Relaxed structures: amorphous Ti0.6La0.4O1.54N0.17 on 4H-SiC

The learned potential PET-MAD made the insulator by melting and quenching. DFT then relaxed each cell, the stacks only partly.

A periodic stack with two interfaces, and hydrogen caps where the channel is cut (C120H24La14N8O63Si120Ti21), relaxed in r2SCAN:
370
Lattice="9.2284 5.328 0 -9.2284 5.328 0 0 0 44.3223" pbc="T T T"
Si -1.573 2.652 0.023
Si -3.088 5.327 0.023
Si 6.124 5.293 0.019
Si 3.054 5.364 0.012
Si -1.543 7.941 0.013
Si -4.643 7.973 -0.001
Si 4.597 7.989 0.028
Si -0.013 10.638 0.016
C -0.026 1.77 0.607
C 3.035 1.781 0.601
C -7.697 4.444 0.614
C -4.623 4.441 0.633
C -1.556 4.43 0.628
C 4.585 4.425 0.615
C 1.512 4.453 0.605
C -3.101 7.097 0.633
C -0.008 7.075 0.621
C 3.065 7.122 0.649
C 6.133 7.079 0.619
C -1.553 9.74 0.634
Si -0.003 1.774 2.509
Si 3.066 1.778 2.503
Si -7.689 4.441 2.506
Si -4.616 4.44 2.517
Si -1.539 4.44 2.515
Si 1.531 4.444 2.502
Si 4.61 4.434 2.51
Si -3.08 7.103 2.518
Si 0 7.094 2.508
Si 3.074 7.109 2.519
Si 6.149 7.098 2.516
Si -1.54 9.759 2.518
C -1.538 0.888 3.142
C 1.538 0.888 3.142
C -6.152 3.552 3.142
C -3.076 3.552 3.142
C 0 3.552 3.142
C 3.076 3.552 3.142
C 6.152 3.552 3.142
C -4.614 6.216 3.142
C -1.538 6.216 3.142
C 1.538 6.216 3.142
C 4.614 6.216 3.142
C 0 8.88 3.142
Si -1.538 0.888 5.036
Si 1.538 0.888 5.036
Si -6.152 3.552 5.036
Si -3.076 3.552 5.036
Si 0 3.552 5.036
Si 3.076 3.552 5.036
Si 6.152 3.552 5.036
Si -4.614 6.216 5.036
Si -1.538 6.216 5.036
Si 1.538 6.216 5.036
Si 4.614 6.216 5.036
Si 0 8.88 5.036
C -3.076 1.776 5.666
C 0 1.776 5.666
C 3.076 1.776 5.666
C -7.69 4.44 5.666
C -4.614 4.44 5.666
C -1.538 4.44 5.666
C 1.538 4.44 5.666
C 4.614 4.44 5.666
C 7.69 4.44 5.666
C -3.076 7.104 5.666
C 0 7.104 5.666
C 3.076 7.104 5.666
Si -3.076 1.776 7.554
Si 0 1.776 7.554
Si 3.076 1.776 7.554
Si -7.69 4.44 7.554
Si -4.614 4.44 7.554
Si -1.538 4.44 7.554
Si 1.538 4.44 7.554
Si 4.614 4.44 7.554
Si 7.69 4.44 7.554
Si -3.076 7.104 7.554
Si 0 7.104 7.554
Si 3.076 7.104 7.554
C 0 0 8.178
C -4.614 2.664 8.178
C -1.538 2.664 8.178
C 1.538 2.664 8.178
C 4.614 2.664 8.178
C -6.152 5.328 8.178
C -3.076 5.328 8.178
C 0 5.328 8.178
C 3.076 5.328 8.178
C 6.152 5.328 8.178
C -1.538 7.992 8.178
C 1.538 7.992 8.178
Si 0 0 10.071
Si -4.614 2.664 10.071
Si -1.538 2.664 10.071
Si 1.538 2.664 10.071
Si 4.614 2.664 10.071
Si -6.152 5.328 10.071
Si -3.076 5.328 10.071
Si 0 5.328 10.071
Si 3.076 5.328 10.071
Si 6.152 5.328 10.071
Si -1.538 7.992 10.071
Si 1.538 7.992 10.071
C -3.076 1.776 10.702
C 0 1.776 10.702
C 3.076 1.776 10.702
C -7.69 4.44 10.702
C -4.614 4.44 10.702
C -1.538 4.44 10.702
C 1.538 4.44 10.702
C 4.614 4.44 10.702
C 7.69 4.44 10.702
C -3.076 7.104 10.702
C 0 7.104 10.702
C 3.076 7.104 10.702
H -3.076 1.776 11.772
H 0 1.776 11.772
H 3.076 1.776 11.772
H -7.69 4.44 11.772
H -4.614 4.44 11.772
H -1.538 4.44 11.772
H 1.538 4.44 11.772
H 4.614 4.44 11.772
H 7.69 4.44 11.772
H -3.076 7.104 11.772
H 0 7.104 11.772
H 3.076 7.104 11.772
H -3.076 1.776 15.632
H 0 1.776 15.632
H 3.076 1.776 15.632
H -7.69 4.44 15.632
H -4.614 4.44 15.632
H -1.538 4.44 15.632
H 1.538 4.44 15.632
H 4.614 4.44 15.632
H 7.69 4.44 15.632
H -3.076 7.104 15.632
H 0 7.104 15.632
H 3.076 7.104 15.632
C -3.076 1.776 16.702
C 0 1.776 16.702
C 3.076 1.776 16.702
C -7.69 4.44 16.702
C -4.614 4.44 16.702
C -1.538 4.44 16.702
C 1.538 4.44 16.702
C 4.614 4.44 16.702
C 7.69 4.44 16.702
C -3.076 7.104 16.702
C 0 7.104 16.702
C 3.076 7.104 16.702
Si 0 0 17.333
Si -4.614 2.664 17.333
Si -1.538 2.664 17.333
Si 1.538 2.664 17.333
Si 4.614 2.664 17.333
Si -6.152 5.328 17.333
Si -3.076 5.328 17.333
Si 0 5.328 17.333
Si 3.076 5.328 17.333
Si 6.152 5.328 17.333
Si -1.538 7.992 17.333
Si 1.538 7.992 17.333
C 0 0 19.227
C -4.614 2.664 19.227
C -1.538 2.664 19.227
C 1.538 2.664 19.227
C 4.614 2.664 19.227
C -6.152 5.328 19.227
C -3.076 5.328 19.227
C 0 5.328 19.227
C 3.076 5.328 19.227
C 6.152 5.328 19.227
C -1.538 7.992 19.227
C 1.538 7.992 19.227
Si -3.076 1.776 19.85
Si 0 1.776 19.85
Si 3.076 1.776 19.85
Si -7.69 4.44 19.85
Si -4.614 4.44 19.85
Si -1.538 4.44 19.85
Si 1.538 4.44 19.85
Si 4.614 4.44 19.85
Si 7.69 4.44 19.85
Si -3.076 7.104 19.85
Si 0 7.104 19.85
Si 3.076 7.104 19.85
C -3.076 1.776 21.738
C 0 1.776 21.738
C 3.076 1.776 21.738
C -7.69 4.44 21.738
C -4.614 4.44 21.738
C -1.538 4.44 21.738
C 1.538 4.44 21.738
C 4.614 4.44 21.738
C 7.69 4.44 21.738
C -3.076 7.104 21.738
C 0 7.104 21.738
C 3.076 7.104 21.738
Si -1.538 0.888 22.369
Si 1.538 0.888 22.369
Si -6.152 3.552 22.369
Si -3.076 3.552 22.369
Si 0 3.552 22.369
Si 3.076 3.552 22.369
Si 6.152 3.552 22.369
Si -4.614 6.216 22.369
Si -1.538 6.216 22.369
Si 1.538 6.216 22.369
Si 4.614 6.216 22.369
Si 0 8.88 22.369
C -1.538 0.888 24.262
C 1.538 0.888 24.262
C -6.152 3.552 24.262
C -3.076 3.552 24.262
C 0 3.552 24.262
C 3.076 3.552 24.262
C 6.152 3.552 24.262
C -4.614 6.216 24.262
C -1.538 6.216 24.262
C 1.538 6.216 24.262
C 4.614 6.216 24.262
C 0 8.88 24.262
Si -3.075 1.779 24.918
Si 0.001 1.776 24.921
Si 3.081 1.781 24.888
Si -4.611 4.438 24.896
Si -1.532 4.436 24.897
Si 1.54 4.437 24.918
Si 4.623 4.436 24.875
Si 7.694 4.447 24.855
Si -3.083 7.102 24.861
Si 0.008 7.101 24.886
Si 3.082 7.105 24.904
Si 1.537 9.765 24.887
C 7.709 4.457 26.717
C -3.076 7.105 26.73
C -3.063 1.785 26.835
C 0.01 1.771 26.841
C -7.68 4.435 26.771
C -4.6 4.447 26.794
C -1.516 4.436 26.777
C 4.659 4.434 26.754
C -6.13 7.115 26.773
C 0.019 7.11 26.769
C 3.101 7.104 26.797
C 1.568 4.434 26.851
Si -6.151 5.335 27.349
Si -1.54 8.013 27.251
Si -3.049 5.339 27.353
Si 0.009 5.335 27.447
Si 3.148 5.325 27.376
Si 6.196 5.326 27.371
Si -4.587 7.996 27.41
Si 1.565 7.993 27.423
Si 0.007 10.627 27.407
Si 1.568 2.634 27.468
Si -4.605 2.681 27.49
Si -1.528 2.682 27.486
O -1.679 8.061 28.889
O 6.278 5.163 29.042
O 3.402 5.288 29.021
O -6.239 5.421 28.991
O -2.939 5.471 28.999
O -0.089 10.452 29.049
O 1.655 2.492 29.118
O -4.605 2.786 29.109
O -1.518 2.76 29.124
O 1.623 7.999 29.053
N 4.626 2.747 29.185
N -0.065 5.416 29.178
Ti -1.453 6.357 29.881
Ti 4.848 4.406 30.061
Ti -5.748 6.89 30.136
Ti -1.361 9.461 30.254
La 1.83 6.153 30.571
La 0.005 2.492 30.795
La -3.506 3.813 30.79
La -7.457 4.352 30.783
O -0.507 7.981 31.004
O 6.399 3.945 31.321
N -5.059 5.612 31.4
O -1.874 5.597 31.44
O 8.859 5.378 31.506
O -2.547 1.64 31.653
N 2.639 2.282 31.676
N 3.991 5.008 31.691
O 2.384 7.896 31.872
O 0.993 4.303 32.267
Ti 5.333 6.255 32.603
Ti 2.808 3.846 32.735
Ti -5.594 6.363 33.061
La -1.861 7.395 33.086
Ti 8.176 5.637 33.257
O 4.752 7.788 33.308
O -6.794 5.208 33.67
O -0.233 1.771 33.76
O -1.547 4.411 33.865
Ti 0.158 4.788 33.947
O 0.218 6.582 33.88
O 6.419 5.693 33.962
O -0.458 9.375 33.982
O 2.715 5.416 34.07
O -3.95 6.52 34.094
La 2.298 7.902 34.142
O 3.074 2.798 34.258
La -2.769 2.857 35.131
O 0.825 4.006 35.519
O -1.925 7.738 35.486
La 1.411 1.553 35.724
Ti 2.738 4.643 35.74
O -5.21 3.007 35.885
Ti -3.315 6.584 35.926
Ti -0.635 9.268 35.985
O 8.329 5.689 36.108
O 1.292 9.276 36.206
O 4.59 4.628 36.318
O -2.665 4.989 36.38
O -5.559 5.851 36.439
O 2.293 6.1 36.724
Ti -6.149 4.223 36.836
O 2.65 3.268 37.239
O -2.736 2.358 37.457
Ti 4.444 3.354 37.65
N -3.474 7.278 37.759
O -1.205 8.986 37.751
La 4.353 6.699 37.979
O 0.881 1.322 38.09
O -5.509 3.677 38.439
La 0.893 5.462 38.561
La 7.853 6.053 38.554
La -3.255 4.705 38.681
O 4.82 4.444 39.011
Ti -2.082 7.971 39.112
O 2.649 6.338 39.622
N -0.797 6.781 39.71
Ti 1.493 1.226 39.809
O -7.796 4.853 40.044
O -3.419 2.152 40.147
O 1.219 3.873 40.206
O 7.354 4.249 40.187
O -5.935 7.054 40.316
O -0.223 1.735 40.507
O -3.178 6.85 40.503
O -1.649 4.27 40.595
O -4.444 4.521 40.732
La 2.729 8.436 40.963
La 3.48 4.187 41.05
Ti -0.051 3.34 41.448
Ti -1.53 6.281 41.45
Ti -3.163 3.233 41.503
Ti -4.754 6.246 41.533
Ti -1.552 9.652 41.969
O -0.211 5.242 42.602
N -1.522 7.871 42.591
O -4.534 2.702 42.702
O -1.635 2.713 42.682
O 1.315 2.819 42.66
O 6.182 5.145 42.688
O -6.016 5.369 42.672
O -3.073 5.377 42.683
O 3.075 5.468 42.729
O -4.694 7.849 42.666
O 1.508 8.003 42.711
O -0.135 10.559 42.701
Si 1.491 2.686 44.305
Si -6.161 5.327 44.315
Si -0.031 5.316 44.275
Si 1.52 7.987 44.31

A periodic stack with two interfaces, and hydrogen caps where the channel is cut (C120H24La14N8O63Si120Ti21), relaxed in r2SCAN:
370
Lattice="9.2284 5.328 0 -9.2284 5.328 0 0 0 45.1897" pbc="T T T"
Si -4.596 7.992 0.011
Si -6.118 5.359 0.326
Si 9.215 5.333 0.421
C -3.075 1.786 0.594
C -0.015 1.799 0.585
C -4.587 4.443 0.55
C 7.682 4.438 0.626
C -1.52 4.47 0.615
C 1.539 4.453 0.625
C 4.624 4.452 0.608
C -3.05 7.111 0.613
C 0.022 7.117 0.607
C 3.075 7.109 0.601
C 3.065 1.798 0.663
C -7.671 4.457 0.659
Si -0.01 1.789 2.543
Si -4.598 4.438 2.51
Si 1.539 4.449 2.494
Si 4.617 4.45 2.484
Si 7.675 4.435 2.544
Si -1.536 4.452 2.483
Si -3.06 7.1 2.485
Si 0.004 7.091 2.482
Si 3.075 7.091 2.479
Si 6.144 7.104 2.474
Si 3.078 1.787 2.555
Si 1.544 9.761 2.595
C -1.538 0.888 3.142
C 1.538 0.888 3.142
C -6.152 3.552 3.142
C -3.076 3.552 3.142
C 0 3.552 3.142
C 3.076 3.552 3.142
C 6.152 3.552 3.142
C -4.614 6.216 3.142
C -1.538 6.216 3.142
C 1.538 6.216 3.142
C 4.614 6.216 3.142
C 0 8.88 3.142
Si -1.538 0.888 5.036
Si 1.538 0.888 5.036
Si -6.152 3.552 5.036
Si -3.076 3.552 5.036
Si 0 3.552 5.036
Si 3.076 3.552 5.036
Si 6.152 3.552 5.036
Si -4.614 6.216 5.036
Si -1.538 6.216 5.036
Si 1.538 6.216 5.036
Si 4.614 6.216 5.036
Si 0 8.88 5.036
C -3.076 1.776 5.666
C 0 1.776 5.666
C 3.076 1.776 5.666
C -7.69 4.44 5.666
C -4.614 4.44 5.666
C -1.538 4.44 5.666
C 1.538 4.44 5.666
C 4.614 4.44 5.666
C 7.69 4.44 5.666
C -3.076 7.104 5.666
C 0 7.104 5.666
C 3.076 7.104 5.666
Si -3.076 1.776 7.554
Si 0 1.776 7.554
Si 3.076 1.776 7.554
Si -7.69 4.44 7.554
Si -4.614 4.44 7.554
Si -1.538 4.44 7.554
Si 1.538 4.44 7.554
Si 4.614 4.44 7.554
Si 7.69 4.44 7.554
Si -3.076 7.104 7.554
Si 0 7.104 7.554
Si 3.076 7.104 7.554
C 0 0 8.178
C -4.614 2.664 8.178
C -1.538 2.664 8.178
C 1.538 2.664 8.178
C 4.614 2.664 8.178
C -6.152 5.328 8.178
C -3.076 5.328 8.178
C 0 5.328 8.178
C 3.076 5.328 8.178
C 6.152 5.328 8.178
C -1.538 7.992 8.178
C 1.538 7.992 8.178
Si 0 0 10.071
Si -4.614 2.664 10.071
Si -1.538 2.664 10.071
Si 1.538 2.664 10.071
Si 4.614 2.664 10.071
Si -6.152 5.328 10.071
Si -3.076 5.328 10.071
Si 0 5.328 10.071
Si 3.076 5.328 10.071
Si 6.152 5.328 10.071
Si -1.538 7.992 10.071
Si 1.538 7.992 10.071
C -3.076 1.776 10.702
C 0 1.776 10.702
C 3.076 1.776 10.702
C -7.69 4.44 10.702
C -4.614 4.44 10.702
C -1.538 4.44 10.702
C 1.538 4.44 10.702
C 4.614 4.44 10.702
C 7.69 4.44 10.702
C -3.076 7.104 10.702
C 0 7.104 10.702
C 3.076 7.104 10.702
H -3.076 1.776 11.772
H 0 1.776 11.772
H 3.076 1.776 11.772
H -7.69 4.44 11.772
H -4.614 4.44 11.772
H -1.538 4.44 11.772
H 1.538 4.44 11.772
H 4.614 4.44 11.772
H 7.69 4.44 11.772
H -3.076 7.104 11.772
H 0 7.104 11.772
H 3.076 7.104 11.772
H -3.076 1.776 15.632
H 0 1.776 15.632
H 3.076 1.776 15.632
H -7.69 4.44 15.632
H -4.614 4.44 15.632
H -1.538 4.44 15.632
H 1.538 4.44 15.632
H 4.614 4.44 15.632
H 7.69 4.44 15.632
H -3.076 7.104 15.632
H 0 7.104 15.632
H 3.076 7.104 15.632
C -3.076 1.776 16.702
C 0 1.776 16.702
C 3.076 1.776 16.702
C -7.69 4.44 16.702
C -4.614 4.44 16.702
C -1.538 4.44 16.702
C 1.538 4.44 16.702
C 4.614 4.44 16.702
C 7.69 4.44 16.702
C -3.076 7.104 16.702
C 0 7.104 16.702
C 3.076 7.104 16.702
Si 0 0 17.333
Si -4.614 2.664 17.333
Si -1.538 2.664 17.333
Si 1.538 2.664 17.333
Si 4.614 2.664 17.333
Si -6.152 5.328 17.333
Si -3.076 5.328 17.333
Si 0 5.328 17.333
Si 3.076 5.328 17.333
Si 6.152 5.328 17.333
Si -1.538 7.992 17.333
Si 1.538 7.992 17.333
C 0 0 19.227
C -4.614 2.664 19.227
C -1.538 2.664 19.227
C 1.538 2.664 19.227
C 4.614 2.664 19.227
C -6.152 5.328 19.227
C -3.076 5.328 19.227
C 0 5.328 19.227
C 3.076 5.328 19.227
C 6.152 5.328 19.227
C -1.538 7.992 19.227
C 1.538 7.992 19.227
Si -3.076 1.776 19.85
Si 0 1.776 19.85
Si 3.076 1.776 19.85
Si -7.69 4.44 19.85
Si -4.614 4.44 19.85
Si -1.538 4.44 19.85
Si 1.538 4.44 19.85
Si 4.614 4.44 19.85
Si 7.69 4.44 19.85
Si -3.076 7.104 19.85
Si 0 7.104 19.85
Si 3.076 7.104 19.85
C -3.076 1.776 21.738
C 0 1.776 21.738
C 3.076 1.776 21.738
C -7.69 4.44 21.738
C -4.614 4.44 21.738
C -1.538 4.44 21.738
C 1.538 4.44 21.738
C 4.614 4.44 21.738
C 7.69 4.44 21.738
C -3.076 7.104 21.738
C 0 7.104 21.738
C 3.076 7.104 21.738
Si -1.538 0.888 22.369
Si 1.538 0.888 22.369
Si -6.152 3.552 22.369
Si -3.076 3.552 22.369
Si 0 3.552 22.369
Si 3.076 3.552 22.369
Si 6.152 3.552 22.369
Si -4.614 6.216 22.369
Si -1.538 6.216 22.369
Si 1.538 6.216 22.369
Si 4.614 6.216 22.369
Si 0 8.88 22.369
C -1.538 0.888 24.262
C 1.538 0.888 24.262
C -6.152 3.552 24.262
C -3.076 3.552 24.262
C 0 3.552 24.262
C 3.076 3.552 24.262
C 6.152 3.552 24.262
C -4.614 6.216 24.262
C -1.538 6.216 24.262
C 1.538 6.216 24.262
C 4.614 6.216 24.262
C 0 8.88 24.262
Si 0 1.777 24.884
Si 3.074 1.778 24.889
Si -7.688 4.438 24.899
Si -4.619 4.441 24.897
Si -1.538 4.434 24.893
Si 1.543 4.442 24.894
Si 4.613 4.435 24.903
Si -3.08 7.097 24.924
Si 0.001 7.097 24.879
Si 3.071 7.1 24.878
Si 6.155 7.099 24.886
Si -1.547 9.761 24.904
C 0.004 7.078 26.746
C 3.063 7.094 26.75
C -0.002 1.77 26.763
C 3.06 1.781 26.763
C -4.636 4.436 26.792
C -1.539 4.408 26.772
C 1.549 4.442 26.793
C 4.609 4.423 26.795
C 6.152 7.087 26.763
C -1.561 9.739 26.811
C 1.536 9.758 26.803
C -3.09 7.074 26.861
Si 4.602 7.976 27.334
Si -1.544 2.631 27.404
Si 1.527 2.668 27.372
Si -6.166 5.348 27.424
Si -3.075 5.259 27.438
Si -0.01 5.299 27.404
Si 3.091 5.336 27.411
Si 6.129 5.323 27.434
Si 9.212 5.318 27.372
Si -1.512 7.941 27.404
Si 1.534 7.972 27.38
Si 4.576 2.652 27.459
O 1.506 2.731 29.049
O 9.115 5.385 28.983
O -6.177 5.567 29.049
O 4.589 7.835 28.955
O 1.464 7.886 29.029
O -1.51 2.564 29.058
O 4.424 2.645 29.099
O -3.028 4.986 29.05
N 0.005 5.273 29.13
O 6 5.37 29.089
O 3.208 5.453 29.075
O -1.334 7.809 29.051
Ti 4.513 6.384 30.025
Ti 0.241 6.984 30.004
Ti -6.191 7.031 30.171
Ti -0.312 1.286 30.325
Ti -2.265 3.979 30.388
Ti 0.951 4.113 30.418
La -2.569 8.888 30.779
O 1.341 1.028 31.097
O -3.464 2.94 31.244
O -0.451 3.239 31.189
O 8.032 5.58 31.442
O 1.055 5.76 31.372
N 2.512 3.502 31.516
O -4.973 6.76 31.478
O 3.422 6.977 31.467
O 4.994 5.106 31.571
O -2.281 5.381 31.616
O -0.368 7.803 31.604
Ti 3.038 5.102 32.266
Ti -4.776 2.83 32.679
Ti 3.719 2.192 33.086
La -8.653 5.103 33.098
Ti 0.284 6.685 33.105
O -2.477 8.969 33.194
O -6.033 3.859 33.366
Ti -2.676 5.424 33.386
Ti 5.574 4.938 33.529
N 3.947 4.013 33.73
O 1.842 5.701 33.696
O 2.305 1.421 33.841
O 4.816 6.75 33.757
O -3.334 3.839 33.985
O -4.08 6.585 34.045
N -0.959 5.725 34.056
O -0.599 1.403 34.24
O 0.431 8.235 34.178
La 0.7 3.272 34.28
O 5.871 5.124 35.411
La -2.534 2.078 35.676
La -5.367 4.73 35.665
La 3.248 5.756 35.692
La -3.044 8.09 35.762
O 2.294 3.431 36.004
Ti 0.556 8.164 36.039
O -0.649 3.63 36.193
O 0.896 6.37 36.306
N 4.29 7.766 36.419
O 1.594 9.624 36.386
O -2.602 5.797 36.528
Ti -0.805 5.389 36.627
O -1.011 8.327 36.783
O -4.571 7.885 37.441
Ti 2.965 3.203 37.655
O -2.765 2.995 38.043
O 2.824 5.052 38.113
Ti -4.599 2.87 38.185
N -5.236 4.584 38.157
O -0.826 0.5 38.441
O -0.743 5.211 38.406
N 1.959 2.099 38.754
La -7.778 4.862 38.763
La -3.176 5.627 38.974
La -0.641 2.925 39.101
O 1.339 7.786 39.152
Ti 2.36 6.349 39.388
O 3.999 7.091 39.678
Ti 7.46 5.185 39.9
Ti 2.896 1.903 40.44
O 5.835 4.536 40.389
O -4.592 6.683 40.46
O -1.788 1.4 40.826
O -2.577 3.973 40.762
O -0.538 9.621 40.868
O 1.919 5.925 41.114
O -7.517 6.004 41.112
N 3.072 3.513 41.321
O -1.599 6.304 41.256
O 0.072 3.63 41.417
La 0.289 7.558 41.817
La 4.757 6.314 41.879
La -3.348 8.021 41.947
Ti -1.655 4.614 42.094
Ti 1.766 4.245 42.243
La -0.129 1.213 42.386
O -1.525 2.82 43.513
O -2.894 5.316 43.473
O 3.008 5.272 43.517
O 6.223 5.272 43.488
O 0.074 5.379 43.471
O 4.615 7.895 43.495
O -1.457 8.09 43.531
O 1.485 2.69 43.574
O -4.744 7.828 43.64
O 1.539 8.304 43.576
Si -1.592 2.735 45.123
Si 0.02 5.35 45.099
Si 3.073 5.324 45.138
Si 6.146 5.342 45.1
Si -3.018 5.359 45.08
Si -1.504 7.984 45.129
Si 1.553 7.995 45.139
Si 4.606 7.96 45.084
Si 1.549 2.708 45.182
